Relaxed structures: SrPtAuSn2

The outermost plane of Sn on both faces of a (100) film of SrPtAuSn2 was replaced by Ge, In or Pb. The film has 20 atoms in its cell. They relaxed, at the in-plane lattice that an earlier step gave it.

A (100) film of SrPtAuSn2, about 9 Å thick (on the ordered crystal's own axes), relaxed in PBEsol:
20
Lattice="4.6788 0 0 0 10.7394 0 0 0 20.0181" pbc="T T F"
Sn 0 1.453 6.024
Sn 2.339 5.221 6.4
Au 2.339 0.166 6.705
Pt 0 3.99 6.719
Sr 0 8.064 6.813
Au 0 0.09 8.497
Sr 2.339 2.621 8.762
Pt 2.339 6.729 8.75
Sn 0 5.373 8.926
Sn 2.339 9.376 9.052
Sn 0 1.363 10.966
Sn 2.339 5.366 11.092
Pt 0 4.011 11.268
Sr 0 8.118 11.256
Au 2.339 10.65 11.521
Sr 2.339 2.676 13.206
Pt 2.339 6.75 13.299
Au 0 10.573 13.314
Sn 0 5.518 13.618
Sn 2.339 9.286 13.994

A (100) film of SrPtAuSn2, about 9 Å thick (on the ordered crystal's own axes), relaxed in r2SCAN:
20
Lattice="4.6788 0 0 0 10.7394 0 0 0 20.0181" pbc="T T F"
Sn 0 1.455 5.973
Sn 2.339 5.243 6.349
Au 2.339 0.149 6.651
Pt 0 4 6.685
Sr 0 8.076 6.727
Au 0 0.107 8.483
Sr 2.339 2.621 8.745
Pt 2.339 6.722 8.757
Sn 0 5.378 8.906
Sn 2.339 9.373 9.026
Sn 0 1.367 10.992
Sn 2.339 5.361 11.112
Pt 0 4.017 11.261
Sr 0 8.119 11.274
Au 2.339 10.632 11.535
Sr 2.339 2.664 13.291
Pt 2.339 6.74 13.333
Au 0 10.59 13.368
Sn 0 5.496 13.669
Sn 2.339 9.284 14.046

A (100) film of SrPtAuSn2, about 9 Å thick (on the ordered crystal's own axes), with Ge for the outermost Sn, relaxed in PBEsol:
20
Lattice="4.6788 0 0 0 10.7394 0 0 0 20.9712" pbc="T T F"
Ge 0 1.42 6.841
Sn 2.339 5.134 6.889
Au 2.339 0.308 7.184
Pt 0 3.837 7.211
Sr 0 8.021 7.311
Au 0 0.054 9.041
Pt 2.339 6.684 9.194
Sr 2.339 2.615 9.3
Sn 0 5.317 9.38
Sn 2.339 9.346 9.484
Sn 0 1.393 11.487
Sn 2.339 5.423 11.591
Sr 0 8.124 11.672
Pt 0 4.056 11.777
Au 2.339 10.686 11.931
Sr 2.339 2.718 13.661
Pt 2.339 6.903 13.76
Au 0 10.431 13.787
Sn 0 5.605 14.083
Ge 2.339 9.319 14.13

A (100) film of SrPtAuSn2, about 9 Å thick (on the ordered crystal's own axes), with Ge for the outermost Sn, relaxed in r2SCAN:
20
Lattice="4.6788 0 0 0 10.7394 0 0 0 20.9712" pbc="T T F"
Ge 0 1.404 6.819
Sn 2.339 5.166 6.843
Au 2.339 0.279 7.117
Pt 0 3.838 7.171
Sr 0 8.041 7.226
Au 0 0.06 9.041
Pt 2.339 6.671 9.204
Sr 2.339 2.608 9.271
Sn 0 5.317 9.355
Sn 2.339 9.334 9.463
Sn 0 1.406 11.509
Sn 2.339 5.423 11.617
Sr 0 8.132 11.701
Pt 0 4.068 11.767
Au 2.339 10.679 11.93
Sr 2.339 2.699 13.745
Pt 2.339 6.901 13.801
Au 0 10.461 13.854
Sn 0 5.573 14.128
Ge 2.339 9.335 14.152

A (100) film of SrPtAuSn2, about 9 Å thick (on the ordered crystal's own axes), with In for the outermost Sn, relaxed in PBEsol:
20
Lattice="4.6788 0 0 0 10.7394 0 0 0 20.9712" pbc="T T F"
In 0 1.425 6.642
Sn 2.339 5.265 6.826
Pt 0 4.047 7.095
Au 2.339 0.057 7.245
Sr 0 8.034 7.293
Au 0 10.715 9.105
Sr 2.339 2.642 9.152
Pt 2.339 6.651 9.212
Sn 0 5.332 9.377
Sn 2.339 9.266 9.562
Sn 0 1.473 11.409
Sn 2.339 5.407 11.594
Pt 0 4.089 11.759
Sr 0 8.098 11.82
Au 2.339 0.024 11.866
Sr 2.339 2.706 13.678
Au 0 10.682 13.727
Pt 2.339 6.692 13.877
Sn 0 5.474 14.145
In 2.339 9.314 14.33

A (100) film of SrPtAuSn2, about 9 Å thick (on the ordered crystal's own axes), with In for the outermost Sn, relaxed in r2SCAN:
20
Lattice="4.6788 0 0 0 10.7394 0 0 0 20.9712" pbc="T T F"
In 0 1.419 6.536
Sn 2.339 5.269 6.791
Pt 0 4.042 7.08
Au 2.339 0.041 7.152
Sr 0 8.054 7.202
Au 0 0.014 9.089
Sr 2.339 2.629 9.147
Pt 2.339 6.657 9.219
Sn 0 5.346 9.363
Sn 2.339 9.283 9.516
Sn 0 1.456 11.455
Sn 2.339 5.394 11.608
Pt 0 4.083 11.752
Sr 0 8.11 11.825
Au 2.339 10.726 11.882
Sr 2.339 2.685 13.769
Au 0 10.698 13.819
Pt 2.339 6.698 13.891
Sn 0 5.471 14.18
In 2.339 9.32 14.435

A (100) film of SrPtAuSn2, about 9 Å thick (on the ordered crystal's own axes), with Pb for the outermost Sn, relaxed in PBEsol:
20
Lattice="4.6788 0 0 0 10.7394 0 0 0 20.9712" pbc="T T F"
Pb 0 1.49 6.28
Sn 2.339 5.289 6.861
Au 2.339 0.102 7.202
Pt 0 4.081 7.169
Sr 0 8.08 7.288
Au 0 0.117 8.925
Sr 2.339 2.628 9.184
Pt 2.339 6.746 9.249
Sn 0 5.393 9.408
Sn 2.339 9.385 9.572
Sn 0 1.355 11.399
Sn 2.339 5.347 11.563
Pt 0 3.993 11.722
Sr 0 8.111 11.787
Au 2.339 10.622 12.046
Sr 2.339 2.659 13.683
Pt 2.339 6.659 13.802
Au 0 10.638 13.77
Sn 0 5.45 14.11
Pb 2.339 9.249 14.691

A (100) film of SrPtAuSn2, about 9 Å thick (on the ordered crystal's own axes), with Pb for the outermost Sn, relaxed in r2SCAN:
20
Lattice="4.6788 0 0 0 10.7394 0 0 0 20.9712" pbc="T T F"
Pb 0 1.488 6.214
Sn 2.339 5.31 6.811
Au 2.339 0.076 7.146
Pt 0 4.09 7.133
Sr 0 8.089 7.204
Au 0 0.132 8.918
Sr 2.339 2.625 9.16
Pt 2.339 6.737 9.253
Sn 0 5.393 9.389
Sn 2.339 9.376 9.548
Sn 0 1.364 11.423
Sn 2.339 5.347 11.583
Pt 0 4.003 11.718
Sr 0 8.114 11.811
Au 2.339 10.608 12.053
Sr 2.339 2.65 13.767
Pt 2.339 6.649 13.838
Au 0 10.664 13.826
Sn 0 5.429 14.161
Pb 2.339 9.252 14.757
